Relaxed structures: AgNbO3/NaSbO3 on NdGaO3(001)

Each layer is strained to the substrate's lattice, and an alloy is one ordered cell. In a superlattice, the layers' middles were held while the interfaces relaxed.

Bulk AgNbO3, strained in its (001) plane, started from a⁻a⁻c⁺ tilts (AgNbO3), relaxed in r2SCAN:
{"group": "Pnma", "cell": {"a": 5.47, "b": 7.947, "c": 5.47}, "sites": [["Ag", "4c", 0.0096, 0.75, 0.5005], ["Nb", "4a", 0, 0, 0], ["O", "4c", 0.0105, 0.25, 0.0435], ["O", "8d", 0.2014, 0.0221, 0.701]]}

Bulk AgNbO3, strained in its (001) plane, started from a⁻a⁻c⁻ tilts (AgNbO3), relaxed in r2SCAN:
{"group": "C2/c", "cell": {"a": 9.561, "b": 5.47, "c": 5.47, "beta": 123.75}, "sites": [["Ag", "4e", 0, 0.2458, 0.25], ["Nb", "4c", 0.25, 0.25, 0], ["O", "4e", 0, 0.2039, 0.75], ["O", "8f", 0.2269, 0.4531, 0.2743]]}

A superlattice of the two layers (11 Ag, 13 Na, 11 Nb, 72 O and 13 Sb atoms), relaxed in r2SCAN:
120
Lattice="5.47 0 0 0 5.47 0 0 0 46.7433" pbc="T T T"
Nb 0.005 0.01 0.026
Sb 2.732 2.74 0.023
O 3.854 1.127 0.258
O 4.338 3.857 0.257
O 0.297 0.065 2
Ag 5.434 2.63 1.992
O 2.409 2.813 1.984
Ag 2.754 5.384 2
O 3.867 1.14 3.782
O 4.35 3.87 3.784
Nb 2.706 2.624 3.974
Nb 0.037 5.358 3.977
O 1.092 1.644 4.187
O 1.655 4.381 4.184
Ag 2.773 0.024 5.972
O 2.979 2.676 5.953
Ag 5.434 2.759 5.97
O 5.225 5.413 5.966
O 1.1 1.633 7.772
O 1.635 4.368 7.772
Nb 0 0 7.947
Nb 2.735 2.735 7.947
O 3.835 1.102 8.123
O 4.37 3.837 8.123
O 0.238 0.058 9.934
Ag 0.003 2.682 9.934
O 2.497 2.793 9.934
Ag 2.732 5.417 9.934
O 3.835 1.102 11.745
O 4.37 3.837 11.745
Nb 0 0 11.921
Nb 2.735 2.735 11.921
O 1.1 1.633 12.096
O 1.635 4.368 12.096
Ag 2.738 0.053 13.908
O 2.973 2.677 13.908
Ag 5.467 2.788 13.908
O 5.232 5.412 13.908
O 1.081 1.65 15.697
O 1.651 4.385 15.712
Nb 2.703 2.631 15.89
Nb 0.021 5.366 15.9
O 3.849 1.124 16.078
O 4.351 3.859 16.088
O 0.263 0.084 17.879
Ag 0.003 2.659 17.876
O 2.458 2.787 17.881
Ag 2.726 5.415 17.878
O 4.379 3.83 19.609
O 3.819 1.081 19.677
Nb 5.429 0.104 19.865
Nb 2.751 2.853 19.853
O 1.168 1.551 20.098
O 1.615 4.331 20.087
Na 2.7 0.204 21.799
O 3.097 2.681 21.823
Ag 0.026 2.848 21.804
O 5.097 5.368 21.828
O 1.143 1.6 23.435
O 1.656 4.379 23.468
Sb 2.749 2.746 23.767
Sb 0.007 5.46 23.765
O 3.87 1.138 24.07
O 4.344 3.882 24.14
O 0.474 0.134 25.683
Na 5.439 2.534 25.691
O 2.263 2.844 25.682
Na 2.774 5.285 25.671
O 3.865 1.138 27.254
O 4.344 3.872 27.257
Sb 0.001 0.001 27.598
Sb 2.738 2.736 27.598
O 1.132 1.597 27.943
O 1.607 4.332 27.937
Na 2.695 0.196 29.511
O 3.217 2.613 29.513
Na 0.041 2.932 29.513
O 4.99 5.348 29.513
O 1.131 1.595 31.083
O 1.604 4.33 31.083
Sb 0 0 31.427
Sb 2.735 2.735 31.427
O 3.866 1.14 31.772
O 4.339 3.875 31.772
O 0.482 0.122 33.342
Na 5.429 2.538 33.342
O 2.253 2.857 33.342
Na 2.776 5.273 33.342
O 3.866 1.14 34.912
O 4.339 3.875 34.912
Sb 0 0 35.256
Sb 2.735 2.735 35.256
O 1.131 1.595 35.601
O 1.604 4.33 35.601
Na 2.694 0.197 37.171
O 3.217 2.613 37.171
Na 0.041 2.932 37.171
O 4.988 5.348 37.171
O 1.131 1.595 38.741
O 1.604 4.33 38.74
Sb 0 0 39.084
Sb 2.735 2.735 39.086
O 3.866 1.14 39.431
O 4.34 3.875 39.431
O 0.481 0.12 40.998
Na 5.43 2.539 41.004
O 2.256 2.86 41.001
Na 2.775 5.272 41.001
O 3.859 1.133 42.579
O 4.343 3.867 42.588
Sb 2.732 2.731 42.918
Sb 0.002 5.468 42.909
O 1.124 1.602 43.252
O 1.61 4.334 43.261
Na 2.721 0.168 44.849
O 3.187 2.621 44.836
Na 0.03 2.91 44.848
O 5.078 5.393 44.833
O 1.164 1.566 46.479
O 1.573 4.297 46.474
